Relaxed point defects in K3BP2 (C2/c)

Each is one defect in a periodic cell, named by the atoms that it adds and removes. Nearby atoms may have rearranged, and its site needn't be the most stable one. Unless it was free, the lattice is the bulk crystal's, which may come from another functional.

One K vacancy (B8K23P16, charge -1), relaxed in r2SCAN:
47
Lattice="6.089 0 8.3847 3.2473 8.8616 -8.4148 -3.2473 8.8616 8.4148" pbc="T T T"
K 4.051 8.621 -4.364
P 2.308 10.857 -2.887
P 3.978 6.468 -1.199
K 1.989 3.976 -0.167
K 1.966 12.811 -0.123
K 6.92 8.615 0.11
K 2.76 9.293 0.134
P 0.735 6.868 1.233
P 5.29 11.416 1.174
P 0.687 15.614 1.156
B 3.926 2.514 2.062
K 3.867 5.77 2.112
B 8.527 6.785 2.061
B -0.804 6.918 2.095
K -0.81 10.203 2.103
B 3.793 11.378 2.101
K 3.856 14.634 2.054
P 2.433 2.564 2.987
P 7.042 6.741 3.013
P 2.292 11.265 3.022
K 0.266 4.758 3.994
K 5.205 9.348 3.957
K 0.414 13.757 4.117
K 5.76 3.94 4.283
K 1.136 8.375 4.339
K 5.741 12.84 4.329
P -0.818 10.79 5.434
P 3.747 15.313 5.372
P 3.79 6.36 5.456
B -2.386 10.801 6.244
K 2.237 3.078 6.291
B 2.235 6.322 6.293
K -2.412 7.513 6.265
K 6.885 7.507 6.317
B 6.856 10.803 6.338
K 2.237 11.929 6.291
B 2.238 15.35 6.291
P 5.41 2.01 7.055
P 0.682 6.383 7.133
P 5.295 10.807 7.163
K 3.346 8.38 8.234
K 4.063 13.758 8.469
K 4.206 4.759 8.59
K -0.72 9.349 8.623
P 2.183 11.261 9.562
P 3.744 6.89 11.339
K 1.7 9.291 12.456

One interstitial P atom (B8K24P17, charge +1), loosely relaxed in r2SCAN:
49
Lattice="6.089 0 8.3847 3.2473 8.8616 -8.4148 -3.2473 8.8616 8.4148" pbc="T T T"
K 2.515 10.198 -6.335
K 4.29 8.413 -4.026
P 2.417 10.867 -3.043
B 0.861 10.869 -2.218
P 3.818 6.309 -1.316
K 2.017 12.863 -0.244
K 1.865 3.962 -0.13
K 6.462 8.407 -0.132
K 2.656 9.293 0.073
P 5.49 11.342 1.191
P 0.611 6.919 1.276
P 0.757 15.748 1.443
B 3.792 2.494 1.951
K 3.802 5.757 2.022
B 3.926 11.383 2.015
B 8.474 6.908 2.121
K 3.696 14.567 2.099
P 2.357 11.385 2.832
P 2.325 2.481 2.938
P 6.891 6.812 2.894
K 5.181 9.374 3.964
K 0.269 13.673 4.004
K 0.475 4.982 4.081
P -1.478 7.661 4.141
K 1.573 8.411 4.134
K 5.653 3.833 4.192
K 5.901 13.029 4.233
P -1.201 9.927 4.857
P 3.818 6.311 5.365
P 3.689 15.221 5.444
K 2.378 11.998 6.117
K 2.248 3.109 6.302
B 2.307 6.306 6.294
K 6.84 7.456 6.251
B 2.134 15.165 6.279
K 6.5 16.162 6.767
P 5.387 10.979 6.981
P 5.536 1.891 7.083
P 0.827 6.36 7.241
K 3.358 8.599 7.898
K 4.137 5.034 8.534
K -0.497 9.182 8.461
K 4.037 13.722 8.569
P 2.013 11.317 9.389
K 5.343 10.287 10.128
B 5.198 7.227 10.64
P 3.34 7.219 10.794
K 1.482 9.218 12.351
B 3.569 10.31 14.406

One interstitial P atom (B8K24P17, charge +3), loosely relaxed in r2SCAN:
49
Lattice="6.089 0 8.3847 3.2473 8.8616 -8.4148 -3.2473 8.8616 8.4148" pbc="T T T"
K 4.317 8.44 -4.152
P 2.427 10.815 -2.847
B 0.843 10.724 -2.081
B 0.77 2.114 -1.766
P 4.263 6.571 -1.37
K 2.809 3.951 -0.764
K 6.818 8.491 -0.179
K 1.844 12.79 -0.108
K 2.792 9.232 0.102
P 0.839 5.787 0.905
P 0.594 15.716 1.223
P 0.361 3.635 1.349
P 5.231 11.315 1.324
B 3.628 2.656 1.865
B -0.499 6.559 1.866
K 3.942 5.895 2.034
B 8.428 6.902 2.116
K 3.621 14.5 2.116
B 3.68 11.296 2.164
K 8.051 10.027 2.46
P 1.959 2.669 2.584
P 6.918 6.873 3.026
P 2.098 11.193 2.952
K 0.275 13.75 4.014
K 4.787 9.205 4.1
K 6.046 12.839 4.222
K 0.322 4.897 4.304
K 5.676 4.104 4.431
K 0.954 8.441 4.438
P -1.411 10.613 5.342
P 4.056 15.337 5.253
P 3.556 6.323 5.354
K 2.737 12.183 5.964
B 2.521 15.363 6.13
B 2.093 6.355 6.331
K -2.342 7.344 6.329
K 6.867 7.458 6.279
K 2.085 3.096 6.478
P 5.364 10.723 7.123
P 0.64 6.413 7.331
P 5.689 2.476 7.959
K 3.216 8.514 8.09
K 4.088 13.811 8.514
K 3.66 5.018 8.597
K -0.736 9.209 8.626
P 1.989 11.387 9.658
K 5.217 10.403 10.368
P 4.262 7.181 11.167
K 1.91 9.2 12.205

One interstitial P atom (B8K24P17, charge -1), loosely relaxed in r2SCAN:
49
Lattice="6.089 0 8.3847 3.2473 8.8616 -8.4148 -3.2473 8.8616 8.4148" pbc="T T T"
K 4.535 8.636 -4.162
P 2.326 10.832 -2.915
P 3.924 6.621 -1.325
K 2.351 3.975 -0.584
K 6.604 8.449 -0.311
K 1.741 12.932 -0.188
K 2.772 9.378 0.11
P 0.701 7.164 1.214
P 0.546 15.724 1.207
P 5.454 11.321 1.323
B 8.341 6.888 2.038
K 3.874 14.655 2.024
B 3.538 2.501 2.113
P 1.62 2.693 2.059
B -0.804 7.023 2.115
B 3.858 11.429 2.064
K 3.552 5.653 2.167
K 8.277 9.977 2.16
P 2.27 11.426 2.83
P 6.79 6.894 2.884
P 2.932 2.529 3.906
K 4.823 9.278 4.019
K 0.336 13.858 4.007
K 0.401 4.843 4.09
K 5.683 4.057 4.293
K 5.797 12.835 4.305
K 0.941 8.45 4.351
P -0.961 10.931 5.164
P 3.723 15.12 5.356
P 3.659 6.506 5.522
K 2.266 11.874 6.123
K 6.855 7.612 6.247
B 2.19 15.248 6.215
B 6.844 10.795 6.268
B 2.106 6.458 6.356
K 2.157 3.378 6.705
P 5.461 1.864 7.106
P 5.266 10.851 7.064
P 0.53 6.457 7.162
K 3.295 8.41 8.316
K -0.727 9.317 8.401
K 3.806 13.686 8.571
K 4.709 4.611 8.806
P 1.806 11.26 9.477
K 5.294 10.31 10.314
P 3.775 6.775 11.381
K 2.055 9.381 12.254
B 3.669 10.805 14.547
K 3.48 7.476 14.681

One interstitial P atom (B8K24P17, charge -3), loosely relaxed in r2SCAN:
49
Lattice="6.089 0 8.3847 3.2473 8.8616 -8.4148 -3.2473 8.8616 8.4148" pbc="T T T"
B 2.541 6.906 -6.325
K 2.514 10.261 -6.27
K 4.401 8.332 -4.041
P 2.396 10.577 -2.87
B 0.82 10.772 -2.102
K 0.848 7.36 -1.89
P 4.04 6.364 -1.322
K 6.667 8.397 -0.27
K 2.25 3.81 -0.21
K 2.096 12.772 -0.229
K 2.602 9.089 0.298
P -0.281 7.878 1.068
P 5.471 11.168 1.157
P 0.82 15.639 1.214
P 1.218 6.278 1.258
K 4.124 5.751 2.049
B 3.942 11.298 2.03
B 3.879 2.492 2.138
K 4.077 14.645 2.09
P 2.427 11.358 2.932
P 7.115 6.918 2.962
P 2.483 2.176 3.164
K 0.461 4.742 3.975
K 0.833 8.109 4.043
K 5.029 9.237 4.074
K 0.428 13.748 4.052
K 5.777 12.733 4.263
K 5.701 3.841 4.402
P 3.822 6.324 5.4
P -0.792 10.807 5.368
P 3.868 15.183 5.388
K 2.289 12.001 6.198
B 2.326 15.17 6.229
B 2.301 6.315 6.296
K -2.42 7.406 6.315
B -2.294 10.702 6.291
K 2.368 3.083 6.373
P 5.344 11.122 7.017
P 5.54 1.818 7.183
P 0.776 6.361 7.186
K 3.255 8.748 7.891
K 4.141 13.822 8.458
K -0.484 9.242 8.586
K 4.378 5.092 8.796
P 2.06 11.523 9.529
K 5.23 10.735 10.352
B 4.335 7.716 10.556
P 3.801 6.421 11.738
K 2.065 9.114 12.17

One interstitial P atom (B8K24P17, charge +2, atomic moments summing to 0.5 μB), loosely relaxed in r2SCAN:
49
Lattice="6.089 0 8.3847 3.2473 8.8616 -8.4148 -3.2473 8.8616 8.4148" pbc="T T T"
K 2.521 10.188 -6.34
K 4.296 8.429 -4.033
P 2.412 10.878 -3.053
B 0.861 10.854 -2.22
P 3.807 6.328 -1.292
K 1.904 3.916 -0.175
K 2.006 12.858 -0.243
K 6.447 8.41 -0.112
K 2.692 9.33 0.038
P 5.472 11.355 1.18
P 0.536 6.995 1.254
P 0.747 15.783 1.418
B 3.802 2.505 1.942
K 3.841 5.735 2.01
B 3.912 11.384 2.011
B 8.472 6.917 2.108
K 3.664 14.554 2.106
P 2.349 11.373 2.838
P 2.324 2.529 2.91
P 6.897 6.798 2.892
K 5.2 9.375 3.935
K 0.302 13.72 3.995
K 0.428 4.922 4.091
K 5.668 3.84 4.179
P -1.412 7.716 4.172
K 1.629 8.45 4.175
K 5.83 12.953 4.246
P -1.196 9.923 4.855
P 3.843 6.301 5.385
P 3.666 15.218 5.444
K 2.403 12.017 6.125
K 6.887 7.503 6.183
K 2.248 3.093 6.283
B 2.32 6.3 6.291
B 2.118 15.175 6.293
K 6.465 16.146 6.765
P 5.388 10.928 6.981
P 5.531 1.883 7.067
P 0.827 6.361 7.215
K 3.351 8.592 7.947
K 4.105 4.972 8.539
K -0.493 9.174 8.467
K 4.043 13.708 8.565
P 2.031 11.29 9.396
K 5.36 10.335 10.132
B 5.189 7.23 10.688
P 3.339 7.163 10.906
K 1.452 9.236 12.351
B 3.556 10.294 14.398

One interstitial P atom (B8K24P17, charge -2, atomic moments summing to 0.5 μB), loosely relaxed in r2SCAN:
49
Lattice="6.089 0 8.3847 3.2473 8.8616 -8.4148 -3.2473 8.8616 8.4148" pbc="T T T"
B 2.524 6.889 -6.32
K 2.506 10.228 -6.27
K 4.408 8.342 -4.046
P 2.4 10.606 -2.885
B 0.824 10.781 -2.108
K 0.858 7.357 -1.916
P 4.054 6.34 -1.302
K 2.246 3.803 -0.2
K 6.658 8.399 -0.241
K 2.096 12.786 -0.235
K 2.632 9.101 0.276
P -0.243 7.896 1.061
P 1.208 6.282 1.247
P 5.474 11.195 1.153
P 0.807 15.65 1.223
B 3.944 11.302 2.026
B 3.908 2.439 2.138
K 4.107 5.708 2.053
K 3.997 14.602 2.076
P 2.43 11.354 2.931
P 7.095 6.881 2.963
P 2.47 2.209 3.124
K 0.418 4.776 3.971
K 0.914 8.159 4.051
K 5.044 9.228 4.062
K 0.431 13.757 4.067
K 5.718 12.712 4.266
K 5.735 3.896 4.403
P 3.817 6.334 5.408
P -0.805 10.799 5.359
P 3.862 15.221 5.374
K 2.285 11.994 6.199
B 2.33 15.177 6.234
B 2.292 6.332 6.293
B -2.313 10.708 6.275
K 2.366 3.099 6.357
K -2.413 7.411 6.351
P 5.35 11.09 7.031
P 5.526 1.832 7.177
P 0.762 6.392 7.174
K 3.255 8.716 7.926
K 4.137 13.823 8.443
K -0.525 9.249 8.563
K 4.379 5.07 8.759
P 2.098 11.46 9.54
K 5.279 10.758 10.373
B 4.452 7.618 10.58
P 3.717 6.441 11.72
K 2.075 9.148 12.259

One interstitial K atom (B8K25P16, charge +1), relaxed in r2SCAN:
49
Lattice="6.089 0 8.3847 3.2473 8.8616 -8.4148 -3.2473 8.8616 8.4148" pbc="T T T"
K 4.408 8.373 -4.087
P 2.377 10.89 -3.1
B 0.862 10.781 -2.191
P 3.967 6.444 -1.308
K 2.234 3.945 -0.349
K 6.641 8.335 -0.23
K 1.957 12.863 -0.209
K 2.676 9.293 0.079
P 0.714 6.754 1.129
P 5.494 11.29 1.198
P 0.634 15.638 1.231
K -0.497 3.727 1.77
K 3.816 5.764 2.039
B 3.929 11.354 2.024
B 3.805 2.497 2.069
B 8.444 6.737 2.083
K 3.756 14.625 2.144
K 8.312 9.649 2.221
P 2.376 11.338 2.864
P 2.282 2.478 2.969
P 6.909 6.741 2.952
K 4.944 9.268 4.011
K 0.309 13.673 4.065
K 1.02 8.488 4.221
K 5.733 12.826 4.305
K 5.629 3.98 4.352
K 0.465 5.053 4.397
P 3.595 6.504 5.312
P -0.995 10.803 5.339
P 3.802 15.229 5.399
K 2.305 11.883 6.19
B 2.256 15.203 6.247
K 2.286 2.844 6.271
B 2.128 6.555 6.287
K 6.836 7.459 6.252
P 5.443 10.763 7.109
P 5.411 1.984 7.284
P 0.68 6.57 7.294
K 3.626 5.151 8.331
K 3.333 8.537 8.255
K 4.079 13.673 8.479
K -0.702 9.31 8.597
P 2.069 11.324 9.576
B 5.296 6.83 10.428
K 5.287 10.274 10.413
P 3.79 6.781 11.349
K 1.858 9.295 12.396
K 3.624 7.505 14.711
B 3.626 10.796 14.702

One interstitial B atom (B9K24P16, charge +3), loosely relaxed in r2SCAN:
49
Lattice="6.089 0 8.3847 3.2473 8.8616 -8.4148 -3.2473 8.8616 8.4148" pbc="T T T"
B 2.456 6.878 -6.301
K 4.348 8.458 -4.178
P 2.372 10.817 -2.847
K 0.92 7.674 -2.158
P 4.144 6.568 -1.3
K 1.958 4.575 -0.607
K 6.645 8.336 -0.06
K 1.901 12.827 -0.046
B 0.707 2.098 0.176
K 2.819 9.331 0.17
P 0.782 6.999 1.196
P 0.712 15.728 1.198
P 5.373 11.398 1.371
B 3.375 2.522 1.568
P 1.552 2.434 1.796
K -0.708 10.226 2.004
K 3.929 5.879 2.059
B -0.724 7.058 2.096
K 3.956 14.587 2.07
B 3.814 11.358 2.204
K 8.034 9.998 2.457
P 7.033 6.828 3.006
P 2.279 11.239 3.064
K 0.333 4.818 3.956
K 0.56 13.839 4.008
K 4.852 9.224 4.139
K 6.017 4.031 4.416
K 1.103 8.304 4.372
K 5.807 12.89 4.401
P 3.907 15.4 5.299
P 3.865 6.134 5.42
P -0.986 10.608 5.67
B 2.398 15.365 6.196
B 2.317 6.164 6.269
K -2.347 7.291 6.326
B 6.882 10.815 6.327
K 2.266 12.001 6.325
K 2.019 3.109 6.567
B -2.286 10.704 6.832
P 0.776 6.213 7.117
P 5.313 10.874 7.139
P 5.33 2 7.5
K 3.575 8.282 8.128
K 4.116 13.783 8.495
K -0.201 8.844 8.574
K 4.159 4.908 8.715
P 1.839 11.434 9.84
P 3.842 7.058 11.378
K 1.882 9.345 12.497

One interstitial B atom (B9K24P16, charge +2, atomic moments summing to 0.5 μB), relaxed in r2SCAN:
49
Lattice="6.089 0 8.3847 3.2473 8.8616 -8.4148 -3.2473 8.8616 8.4148" pbc="T T T"
B 2.456 6.882 -6.308
K 4.375 8.48 -4.202
P 2.341 10.827 -2.85
K 0.922 7.668 -2.148
P 4.15 6.56 -1.297
K 2.014 4.575 -0.578
K 6.669 8.37 -0.09
K 1.91 12.814 -0.038
B 0.745 2.062 0.112
K 2.815 9.326 0.187
P 0.791 7.001 1.197
P 0.716 15.712 1.197
P 5.332 11.364 1.336
B 3.324 2.521 1.631
P 1.5 2.408 1.806
K -0.696 10.193 2.047
K 3.917 5.881 2.071
B -0.723 7.014 2.095
K 3.97 14.602 2.065
B 3.801 11.361 2.219
K 8.027 10.024 2.417
P 7.031 6.844 2.998
P 2.267 11.262 3.08
K 0.335 4.799 3.954
K 0.523 13.828 4.029
K 4.84 9.234 4.142
K 5.992 4.031 4.447
K 1.073 8.308 4.376
K 5.766 12.874 4.396
P 3.919 15.435 5.298
P 3.864 6.168 5.429
P -0.984 10.713 5.56
B 2.405 15.379 6.195
B 2.313 6.179 6.272
K -2.335 7.307 6.319
K 2.225 11.961 6.336
B 6.862 10.812 6.351
K 2.036 3.104 6.569
B -2.204 10.746 6.862
P 0.767 6.21 7.112
P 5.292 10.876 7.164
P 5.342 1.993 7.424
K 3.588 8.254 8.161
K -0.203 8.888 8.513
K 4.093 13.781 8.496
K 4.204 4.846 8.718
P 1.793 11.437 9.87
P 3.838 6.968 11.363
K 2.015 9.37 12.536

P in place of one K atom (B8K23P17, charge +2), loosely relaxed in r2SCAN:
48
Lattice="6.089 0 8.3847 3.2473 8.8616 -8.4148 -3.2473 8.8616 8.4148" pbc="T T T"
K 4.367 8.611 -4.264
P 1.93 10.667 -3.511
K 0.782 7.41 -1.978
P 4.004 6.555 -1.179
K 6.96 8.561 -0.311
K 1.77 12.829 -0.279
K 2.118 4.003 -0.211
K 2.812 9.224 0.2
P 0.554 15.494 1.201
P 0.791 6.951 1.287
P 5.927 11.039 1.608
K 3.9 14.736 1.982
B 3.996 2.566 2.065
B -0.779 6.953 2.09
B 8.504 7.168 2.057
K -0.808 10.172 2.112
K 3.736 5.773 2.188
B 4.245 11.227 2.263
P 2.611 11.503 2.75
P 7.521 9.89 2.795
P 2.501 2.56 2.991
P 7.035 7.682 2.975
K 0.226 4.637 3.877
K 0.529 13.851 4.118
K 5.845 3.975 4.265
K 4.522 9.093 4.297
K 5.696 13.022 4.366
K 0.861 8.181 4.455
P -0.641 10.941 5.295
P 3.706 15.361 5.303
P 3.801 6.248 5.588
B 6.612 10.64 6.011
B -2.2 10.836 6.118
K 2.55 3.086 6.197
B 2.212 6.142 6.344
K 2.244 11.997 6.321
B 2.225 15.382 6.262
P 5.611 1.954 6.961
P 0.615 6.093 7.1
P 5.348 10.769 7.179
K 3.197 8.326 8.316
K 3.887 13.927 8.499
K 4.432 4.668 8.647
K -0.992 9.459 8.714
P 2.257 11.377 9.56
P 3.762 6.873 11.313
K 1.829 9.319 12.365
K 3.689 7.531 14.596

P in place of one K atom (B8K23P17, charge -2), loosely relaxed in r2SCAN:
48
Lattice="6.089 0 8.3847 3.2473 8.8616 -8.4148 -3.2473 8.8616 8.4148" pbc="T T T"
K 4.168 8.63 -4.415
P 2.877 10.761 -2.528
K 0.984 7.675 -2.292
P 4.012 6.293 -1.236
K 1.996 3.992 -0.317
K 1.907 12.762 -0.205
K 2.867 9.133 0.167
K 7.285 9.101 0.943
P 0.691 6.804 1.085
P 5.077 11.553 1.053
P 0.661 15.605 1.113
K 3.946 14.749 1.812
B 3.948 2.503 1.933
B 3.648 11.384 2.046
K 3.806 5.722 2.052
P 2.454 2.649 2.853
P 7.024 6.515 2.968
P 2.197 11.144 3.012
K 4.878 9.28 3.98
P 7.703 10.844 3.97
K 0.491 13.719 4.066
K 0.218 4.699 4.221
K 0.898 8.335 4.208
K 5.354 12.901 4.244
K 5.691 3.92 4.271
P 3.614 15.438 5.121
P 3.668 6.397 5.299
P -0.887 10.831 5.286
B 7.069 10.85 5.801
B 2.141 6.442 6.189
B -2.39 10.775 6.196
K 2.236 11.749 6.25
B 2.201 15.349 6.173
K 2.509 3.297 6.358
P 5.546 10.892 6.858
P 0.599 6.554 7.045
P 5.443 1.92 7.078
K 3.623 8.249 8.094
K 3.961 13.836 8.312
K -0.685 9.325 8.509
P 2.206 11.149 9.448
K 4.713 4.003 9.573
K 5.296 10.292 10.267
B 5.284 6.881 10.404
B 5.274 15.49 10.46
P 3.787 6.904 11.336
K 1.757 9.331 12.362
K 3.485 7.493 14.656

P in place of one K atom (B8K23P17, charge -4), loosely relaxed in r2SCAN:
48
Lattice="6.089 0 8.3847 3.2473 8.8616 -8.4148 -3.2473 8.8616 8.4148" pbc="T T T"
K 2.544 10.35 -6.3
B 2.391 6.985 -6.172
K 4.403 8.597 -3.912
P 2.087 10.481 -3.246
K 0.871 7.574 -2.119
B 0.915 11.336 -1.956
P 1.495 13.047 -1.358
P 3.906 6.444 -1.135
K 1.981 4.009 -0.148
K 6.67 8.314 -0.034
K 2.376 9.744 0.036
P 5.424 11.21 1.207
K 3 13.984 1.19
P 0.776 6.833 1.268
P 0.666 16.263 1.472
K -0.751 10.274 2.031
B 3.867 2.518 2.136
K 3.864 5.757 2.132
B -0.759 6.92 2.139
B 3.941 11.222 2.168
P 6.956 6.463 2.926
P 2.354 2.67 3.027
P 2.469 11.225 3.14
K 5.294 9.262 4.097
K 0.473 13.802 4.132
K 5.683 3.834 4.344
K -0.011 4.804 4.286
K 1.213 8.418 4.314
K 5.621 12.899 4.303
P 3.954 6.282 5.417
P -0.808 10.882 5.437
P 3.683 15.262 5.472
B 2.425 6.48 6.273
B -2.344 10.751 6.306
K 2.45 11.88 6.447
B 2.186 15.229 6.401
K -2.346 7.176 6.468
K 1.386 3.272 6.556
P 5.377 10.524 7.074
P 5.459 1.888 7.153
P 0.945 6.795 7.151
K 3.536 8.425 8.26
K 4.057 4.874 8.501
K 4.804 13.524 8.469
K -0.469 9.361 8.552
P 2.148 11.197 9.686
P 3.788 6.959 11.371
K 1.715 9.171 12.468

P in place of one K atom (B8K23P17, charge +1, atomic moments summing to 0.5 μB), loosely relaxed in r2SCAN:
48
Lattice="6.089 0 8.3847 3.2473 8.8616 -8.4148 -3.2473 8.8616 8.4148" pbc="T T T"
B 2.564 7.126 -6.287
K 4.588 8.523 -4.227
P 2.206 10.539 -3.264
P 4.102 6.474 -1.171
K 1.94 12.749 -0.252
K 2.075 3.985 -0.157
K 6.848 8.681 -0.069
K 2.757 9.214 0.104
P 5.22 11.347 1.093
P 0.657 15.507 1.151
P 0.805 6.87 1.271
B 3.727 11.396 2.01
K 3.905 14.63 1.976
B 4.037 2.564 2.074
K 3.817 5.772 2.138
B -0.766 6.92 2.073
K -0.808 10.188 2.096
P 2.227 11.376 2.927
P 2.551 2.549 3.015
P 7.803 9.719 3.115
P 7.281 7.536 3.206
K 0.3 4.712 3.919
K 4.621 9.257 3.977
K 0.421 13.829 4.132
K 5.726 12.792 4.172
K 5.746 3.982 4.351
K 0.975 8.335 4.374
P 3.82 15.3 5.318
P -0.799 10.884 5.38
P 3.774 6.377 5.484
B 6.774 10.577 6.102
K 2.377 3.124 6.239
K -2.381 7.529 6.197
B -2.34 10.846 6.241
B 2.195 6.292 6.278
K 2.193 11.987 6.283
B 2.341 15.328 6.284
K 6.821 7.392 6.436
P 5.477 2.018 7.086
P 0.617 6.282 7.073
P 5.358 10.757 7.071
K 3.228 8.377 8.274
K 4.079 13.856 8.409
K 4.271 4.697 8.649
K -0.876 9.429 8.684
P 2.297 11.414 9.567
P 3.768 6.873 11.293
K 1.891 9.345 12.414

P in place of one K atom (B8K23P17, charge -1, atomic moments summing to 0.5 μB), loosely relaxed in r2SCAN:
48
Lattice="6.089 0 8.3847 3.2473 8.8616 -8.4148 -3.2473 8.8616 8.4148" pbc="T T T"
K 4.203 8.626 -4.495
P 1.709 10.874 -4.303
B 1.026 10.815 -2.496
P 2.943 10.866 -2.526
P 3.934 6.527 -1.204
K 2.069 3.999 -0.317
K 1.918 12.815 -0.156
K 6.755 8.592 0.027
K 2.558 9.248 0.194
P 5.127 11.419 1.027
P 0.647 6.761 1.148
P 0.668 15.6 1.1
K 3.947 14.697 1.854
B 3.969 2.518 1.954
B 8.502 6.783 1.998
B 3.689 11.373 2.023
K 3.801 5.792 2.054
P 2.482 2.664 2.886
P 6.997 6.734 2.921
P 2.229 11.257 3.003
K 4.959 9.274 3.876
K 0.392 4.844 4.144
K 0.475 13.82 4.074
K 5.76 3.96 4.215
K 0.935 8.389 4.231
K 5.329 12.863 4.294
P 3.676 6.472 5.283
P -0.845 10.918 5.283
P 3.636 15.413 5.271
B 2.163 6.476 6.196
K 6.86 7.447 6.192
B -2.359 10.796 6.176
B 2.164 15.408 6.246
K 2.259 11.688 6.252
K 2.636 3.399 6.395
P 5.618 10.782 6.94
P 5.478 1.877 7.058
P 0.623 6.529 7.062
K 3.568 8.196 8.192
K 4.018 13.749 8.376
K -0.709 9.348 8.522
P 2.224 11.151 9.464
K 4.797 3.827 9.612
K 5.274 10.273 10.352
B 5.232 6.81 10.456
P 3.744 6.789 11.4
K 1.748 9.312 12.375
K 3.562 7.49 14.653

P in place of one K atom (B8K23P17, charge -3, atomic moments summing to 0.5 μB), loosely relaxed in r2SCAN:
48
Lattice="6.089 0 8.3847 3.2473 8.8616 -8.4148 -3.2473 8.8616 8.4148" pbc="T T T"
K 2.505 10.286 -6.336
B 2.419 6.962 -6.198
K 4.335 8.512 -3.928
P 2.042 10.596 -3.208
K 0.812 7.611 -2.042
P 1.622 12.878 -1.538
P 3.875 6.498 -1.157
K 1.986 4.001 -0.127
K 6.668 8.314 -0.037
K 2.42 9.754 0.039
P 5.424 11.205 1.21
K 3.071 13.952 1.154
P 0.794 6.863 1.286
P 0.693 16.137 1.393
K 3.908 5.774 2.11
B -0.751 6.955 2.137
K -0.803 10.214 2.106
B 3.828 2.514 2.181
B 3.941 11.237 2.171
P 6.989 6.597 2.996
P 2.301 2.573 3.062
P 2.461 11.261 3.13
K 5.233 9.3 4.123
K 0.149 4.896 4.2
K 5.655 12.941 4.218
K 0.477 13.786 4.152
K 1.231 8.453 4.312
K 5.733 3.853 4.351
P 3.932 6.262 5.417
P -0.832 10.872 5.469
P 3.702 15.225 5.536
B 2.406 6.471 6.265
B -2.374 10.757 6.327
K 1.693 3.219 6.446
K -2.316 7.205 6.386
B 6.83 11.273 6.441
B 2.18 15.236 6.425
K 2.397 11.929 6.467
P 0.906 6.782 7.119
P 5.267 10.486 7.139
P 5.422 1.916 7.16
K 3.423 8.409 8.336
K 4.92 13.524 8.427
K 4.112 4.88 8.538
K -0.5 9.374 8.571
P 2.106 11.269 9.717
P 3.79 6.984 11.361
K 1.671 9.178 12.508

P in place of one B atom (B7K24P17, charge +1, atomic moments summing to 0.5 μB), relaxed in r2SCAN:
48
Lattice="6.089 0 8.3847 3.2473 8.8616 -8.4148 -3.2473 8.8616 8.4148" pbc="T T T"
B 2.435 6.908 -6.305
K 2.434 10.19 -6.303
K 4.324 8.412 -4.071
P 2.31 10.775 -2.965
K 0.844 7.499 -2.139
P 4.014 6.376 -1.223
K 2.158 3.814 -0.214
K 6.623 8.421 -0.154
K 1.964 12.833 -0.186
K 2.654 9.285 0.173
P 0.908 6.506 1.181
P 5.383 11.338 1.209
P 0.707 15.721 1.215
P -0.72 7.396 1.988
K 3.765 14.595 2.049
B 3.821 2.506 2.121
K 4.01 5.722 2.101
B 3.855 11.365 2.088
P 2.299 2.461 3.005
P 7.004 6.872 2.975
P 2.331 11.341 2.979
K 5.046 9.287 4.035
K 0.299 4.847 4.063
K 0.346 13.775 4.094
K 5.713 3.975 4.4
K 5.669 12.744 4.362
K 1.212 8.534 4.454
P -0.914 10.78 5.43
P 3.79 15.274 5.364
P 3.768 6.408 5.45
K 2.192 3.069 6.315
B 2.218 6.344 6.296
B 6.878 10.755 6.311
K 2.24 11.981 6.291
B 2.275 15.223 6.272
P 0.666 6.396 7.14
P 5.368 1.935 7.167
P 5.352 10.813 7.2
K 3.185 8.565 8.13
K 4.17 4.822 8.494
K 4.114 13.79 8.493
K -0.601 9.271 8.595
P 2.082 11.368 9.62
K 5.217 10.724 10.512
P 3.68 6.75 11.303
K 1.752 9.324 12.469
K 3.633 7.523 14.731
B 3.644 10.753 14.696

K in place of one P atom (B8K25P15, charge +2), loosely relaxed in r2SCAN:
48
Lattice="6.089 0 8.3847 3.2473 8.8616 -8.4148 -3.2473 8.8616 8.4148" pbc="T T T"
B 2.45 7.038 -6.296
K 3.042 9.169 -3.328
P 3.868 6.629 -1.309
K 6.635 8.477 -0.258
K 2.02 4.063 -0.103
K 1.866 12.839 -0.09
K 2.678 9.251 0.393
P 0.585 15.675 1.044
P 5.38 11.33 1.192
P 0.714 6.925 1.371
K 8.472 10.199 1.803
K 4.068 14.421 1.89
K 3.88 5.914 2.1
K -0.786 10.237 2.106
B 3.864 11.382 2.101
B 3.497 2.49 2.304
P 2.352 11.392 3.006
P 7.103 7.179 3.112
P 1.98 2.282 3.203
K 2.268 16.852 3.421
K 0.415 5.038 4.043
K 4.837 9.267 4.063
K 0.323 13.816 4.051
K 5.845 4.191 4.351
K 1.053 8.509 4.418
K 5.654 12.816 4.372
P -0.896 10.948 5.352
P 3.68 6.417 5.467
P 3.768 15.122 5.536
K 2.472 3.245 6.329
B 2.142 6.378 6.332
B -2.39 10.93 6.281
K 2.111 12.083 6.331
B 2.177 15.312 6.281
K 6.613 7.316 6.542
B 6.806 10.566 6.482
P 0.579 6.39 7.147
P 5.432 2.101 7.15
P 5.251 10.9 7.158
K 3.114 8.512 8.33
K -0.696 9.383 8.404
K 4.195 4.903 8.623
K 3.966 13.819 8.652
P 1.737 11.517 9.767
B 5.216 7.008 10.527
P 3.64 6.972 11.318
K 2.017 9.54 12.517
K 3.586 7.445 14.631
